Relaxed structures: R3m InSe(0001) on P-3m1 Mg3Sb2(0001)

4 cells of InSe(0001) on 3 of Mg3Sb2(0001), with [11-20] along [1-100]; the film is strained by −1.8% and −1.8% in the plane and +1.4% along its normal. The learned potential PET-MAD placed the film on the substrate, for up to three pairs of terminations. DFT then relaxed up to 6 Å on each side of the interface, with the rest of the substrate held and the rest of the film rigid, and the same atoms of each slab alone.

The interface (24 In, 36 Mg, 24 Sb and 24 Se atoms), relaxed in r2SCAN+rVV10:
108
Lattice="0 7.8965 0 -6.8386 -3.9483 0 0 0 64.8" pbc="T T F"
Mg -4.561 -2.626 6.511
Mg -2.282 1.322 6.511
Mg -0.002 5.27 6.511
Sb -2.281 -1.31 7.223
Sb -4.561 2.638 7.223
Sb -0.002 2.638 7.223
Mg -4.551 0.003 8.959
Mg -6.831 3.952 8.959
Mg -2.272 3.952 8.959
Sb -6.838 1.315 10.548
Sb -2.279 1.315 10.548
Sb -4.558 5.263 10.548
Mg -2.28 -1.316 11.554
Mg -4.559 2.632 11.554
Mg 0 2.632 11.554
Mg -4.559 -2.632 13.471
Mg -2.28 1.316 13.471
Mg 0 5.264 13.471
Sb -2.28 -1.316 14.477
Sb -4.559 2.632 14.477
Sb 0 2.632 14.477
Mg -4.559 0 16.114
Mg 0 0 16.114
Mg -2.28 3.948 16.114
Sb -4.559 -2.632 17.752
Sb -2.28 1.316 17.752
Sb 0 5.264 17.752
Mg -2.28 -1.316 18.757
Mg -4.559 2.632 18.757
Mg 0 2.632 18.757
Mg -4.559 -2.632 20.674
Mg -2.28 1.316 20.674
Mg 0 5.264 20.674
Sb -2.28 -1.316 21.68
Sb -4.559 2.632 21.68
Sb 0 2.632 21.68
Mg -4.559 0 23.317
Mg 0 0 23.317
Mg -2.28 3.948 23.317
Sb -4.559 -2.632 24.955
Sb -2.28 1.316 24.955
Sb 0 5.264 24.955
Mg -2.28 -1.316 25.96
Mg -4.559 2.632 25.96
Mg 0 2.632 25.96
Mg -4.559 -2.632 27.878
Mg -2.28 1.316 27.878
Mg 0 5.264 27.878
Sb -2.285 -1.319 28.869
Sb -4.555 2.629 28.869
Sb -0.002 2.637 28.87
Mg -4.561 -0.004 30.502
Mg -2.283 3.946 30.505
Mg -0.004 7.891 30.534
Sb -2.232 1.275 32.196
Sb -4.613 5.232 32.19
Sb -0.002 5.313 32.193
Mg -4.505 2.596 33.04
Mg -0.005 2.685 33.042
Mg -2.334 6.537 33.045
Se -0.018 0.002 35.744
Se -3.382 -1.935 35.8
Se -3.494 2.001 35.791
Se -0.014 3.884 35.792
In -5.703 -2.015 37.128
In -2.264 0.04 37.13
In -5.761 1.985 37.124
In -2.297 3.946 37.124
In -5.712 -1.992 39.913
In -2.3 0 39.913
In -5.732 1.96 39.91
In -2.301 3.937 39.909
Se -3.441 -1.984 41.215
Se -0.022 -0.01 41.215
Se -3.441 1.964 41.215
Se -0.022 3.939 41.215
Se -4.579 -0.008 44.361
Se -1.159 1.966 44.361
Se -4.579 3.941 44.361
Se -1.159 5.915 44.361
In -3.439 -1.982 45.671
In -0.02 -0.008 45.671
In -3.439 1.967 45.671
In -0.02 3.941 45.671
In -3.441 -1.985 48.456
In -0.021 -0.011 48.456
In -3.441 1.964 48.456
In -0.021 3.938 48.456
Se -4.581 -0.01 49.766
Se -1.161 1.964 49.766
Se -4.581 3.939 49.766
Se -1.161 5.913 49.766
Se -5.718 -1.982 52.911
Se -2.299 -0.008 52.911
Se -5.718 1.967 52.911
Se -2.299 3.941 52.911
In -4.579 -0.007 54.221
In -1.16 1.967 54.221
In -4.579 3.941 54.221
In -1.16 5.915 54.221
In -4.581 -0.011 57.01
In -1.161 1.963 57.01
In -4.581 3.937 57.01
In -1.161 5.911 57.01
Se -5.72 -1.987 58.32
Se -2.301 -0.012 58.32
Se -5.72 1.962 58.32
Se -2.301 3.936 58.32

The strained slab of R3m InSe(0001) alone (24 In and 24 Se atoms), relaxed in r2SCAN+rVV10:
48
Lattice="0 7.8965 0 -6.8386 -3.9483 0 0 0 35.84" pbc="T T F"
Se -3.445 -1.965 6.666
Se -0.026 0.011 6.666
Se -3.444 1.984 6.667
Se -0.026 3.958 6.665
In -5.725 -1.964 7.977
In -2.306 0.009 7.977
In -5.724 1.984 7.977
In -2.305 3.958 7.977
In -5.725 -1.962 10.763
In -2.305 0.013 10.763
In -5.724 1.987 10.763
In -2.306 3.961 10.763
Se -3.445 -1.961 12.07
Se -0.026 0.013 12.07
Se -3.445 1.987 12.07
Se -0.026 3.961 12.07
Se -4.583 0.015 15.216
Se -1.163 1.989 15.216
Se -4.583 3.963 15.216
Se -1.163 5.937 15.216
In -3.443 -1.959 16.526
In -0.024 0.015 16.526
In -3.443 1.989 16.526
In -0.024 3.963 16.526
In -3.445 -1.962 19.311
In -0.026 0.012 19.311
In -3.445 1.986 19.311
In -0.026 3.96 19.311
Se -4.585 0.013 20.62
Se -1.165 1.987 20.62
Se -4.585 3.961 20.62
Se -1.165 5.935 20.62
Se -5.722 -1.959 23.766
Se -2.303 0.015 23.766
Se -5.722 1.989 23.766
Se -2.303 3.963 23.766
In -4.583 0.015 25.076
In -1.164 1.989 25.076
In -4.583 3.963 25.076
In -1.164 5.938 25.076
In -4.585 0.011 27.865
In -1.165 1.985 27.865
In -4.585 3.959 27.865
In -1.165 5.934 27.865
Se -5.724 -1.964 29.175
Se -2.305 0.01 29.175
Se -5.724 1.984 29.175
Se -2.305 3.958 29.175
